Relaxed point defects in Zn22Mg2S23 (Pm)

Each is one defect in a periodic cell, named by the atoms that it adds and removes. Nearby atoms may have rearranged, and its site needn't be the most stable one. Unless it was free, the lattice is the bulk crystal's, which may come from another functional.

One Zn vacancy (Mg6S69Zn65), relaxed in r2SCAN:
140
Lattice="0 -11.421 0 -11.4586 -22.842 0.0019 0.2275 0 -21.3998" pbc="T T T"
Zn -6.596 -22.842 -21.326
Zn -2.869 -11.421 -21.303
S -9.336 -30.386 -20.369
S -9.336 -26.719 -20.369
S -5.504 -19.011 -20.284
S -5.504 -15.252 -20.284
S -1.694 -7.586 -20.284
S -1.694 -3.835 -20.284
Mg -5.688 -21.147 -19.152
Mg -5.688 -13.116 -19.152
Mg -1.947 -13.109 -19.187
Mg -1.947 -9.733 -19.187
Zn -9.378 -28.552 -18.966
Zn -5.559 -17.131 -18.921
Zn -1.758 -5.71 -18.932
Mg -9.507 -25.121 -18.677
Mg -9.507 -20.563 -18.677
S -7.491 -17.131 -17.578
S -3.666 -17.131 -17.572
S -3.796 -13.268 -17.6
S -3.796 -9.574 -17.6
S -0.065 -9.588 -17.57
S 0.161 -5.71 -17.589
S -0.065 -1.833 -17.57
S -7.511 -24.697 -17.515
S -7.511 -20.987 -17.515
Zn -3.746 -19.067 -16.277
Zn -3.746 -15.196 -16.277
Zn -7.514 -26.662 -16.202
Zn -7.514 -19.022 -16.202
Zn -3.763 -11.421 -16.198
Zn 0.03 -7.615 -16.232
Zn 0.03 -3.806 -16.232
Zn -7.572 -22.842 -16.106
Zn 0.046 -11.421 -16.133
S -9.479 -30.469 -14.923
S -9.479 -26.636 -14.923
S -5.624 -19.037 -14.876
S -5.624 -15.226 -14.876
S -1.855 -15.221 -14.892
S -1.855 -7.621 -14.892
S -9.5 -22.842 -14.832
S -5.65 -22.842 -14.821
S -1.87 -11.421 -14.833
Zn -9.49 -28.552 -13.566
Zn -9.487 -24.771 -13.51
Zn -9.487 -20.913 -13.51
Zn -5.655 -20.924 -13.5
Zn -5.648 -17.131 -13.526
Zn -5.655 -13.339 -13.5
Zn -1.851 -13.337 -13.508
Zn -1.851 -9.505 -13.508
Zn -1.855 -5.71 -13.542
S -7.577 -24.76 -12.187
S -7.577 -20.924 -12.187
S -7.582 -17.131 -12.22
S -3.748 -17.131 -12.185
S -3.752 -13.338 -12.167
S -3.752 -9.504 -12.167
S 0.063 -9.503 -12.185
S 0.066 -5.71 -12.218
S 0.063 -1.918 -12.185
Zn -7.583 -26.666 -10.835
Zn -7.583 -22.842 -10.849
Zn -7.583 -19.018 -10.835
Zn -3.757 -19.023 -10.814
Zn -3.757 -15.24 -10.814
Zn -3.756 -11.421 -10.834
Zn 0.062 -11.421 -10.847
Zn 0.061 -7.597 -10.833
Zn 0.061 -3.824 -10.833
S -9.489 -30.442 -9.497
S -9.489 -26.662 -9.497
S -9.489 -22.842 -9.517
S -5.675 -22.842 -9.519
S -5.677 -19.022 -9.497
S -5.677 -15.241 -9.497
S -1.843 -15.241 -9.491
S -1.844 -11.421 -9.513
S -1.843 -7.601 -9.491
Zn -9.495 -24.744 -8.16
Zn -9.495 -20.94 -8.16
Zn -5.681 -20.942 -8.163
Zn -5.681 -13.321 -8.163
Zn -1.847 -13.323 -8.157
Zn -1.847 -9.519 -8.157
Zn -9.492 -28.552 -8.119
Zn -5.684 -17.131 -8.122
Zn -1.847 -5.71 -8.114
S -7.587 -24.736 -6.83
S -7.587 -20.948 -6.83
S -7.586 -17.131 -6.774
S -3.771 -17.131 -6.793
S -3.767 -13.314 -6.842
S -3.767 -9.528 -6.842
S 0.059 -9.526 -6.828
S 0.063 -5.71 -6.778
S 0.059 -1.895 -6.828
Zn -7.602 -26.616 -5.452
Zn -7.598 -22.842 -5.459
Zn -7.602 -19.068 -5.452
Zn -3.772 -15.198 -5.474
Zn -3.75 -11.421 -5.472
Zn 0.056 -11.421 -5.455
Zn -3.772 -7.644 -5.474
Zn 0.058 -7.643 -5.451
Zn 0.058 -3.778 -5.451
S -9.497 -26.58 -4.105
S -9.495 -22.842 -4.122
S -9.497 -19.104 -4.105
S -5.679 -19.091 -4.128
S -5.679 -15.172 -4.128
S -1.87 -15.178 -4.145
S -5.671 -11.421 -4.149
S -1.857 -11.421 -4.138
S -1.87 -7.664 -4.145
Zn -9.548 -28.552 -2.887
Zn -5.707 -17.131 -2.884
Zn -1.895 -5.71 -2.899
Zn -9.58 -24.678 -2.677
Zn -9.58 -21.006 -2.677
Zn -5.665 -20.986 -2.746
Zn -5.665 -13.276 -2.746
Zn -1.781 -13.295 -2.731
Zn -1.781 -9.547 -2.731
S -7.624 -17.131 -1.573
S -3.806 -17.131 -1.563
S -0.001 -5.71 -1.575
S -7.565 -24.63 -1.37
S -7.565 -21.054 -1.37
S -3.743 -13.226 -1.384
S -3.743 -9.616 -1.384
S -11.43 -32.492 -1.331
S -11.43 -24.613 -1.331
Zn -7.59 -19.025 -0.257
Zn -7.59 -15.237 -0.257
Zn -0.058 -7.636 -0.313
Zn -0.058 -3.785 -0.313
Zn -3.808 -15.243 -0.232
Zn -3.808 -7.599 -0.232
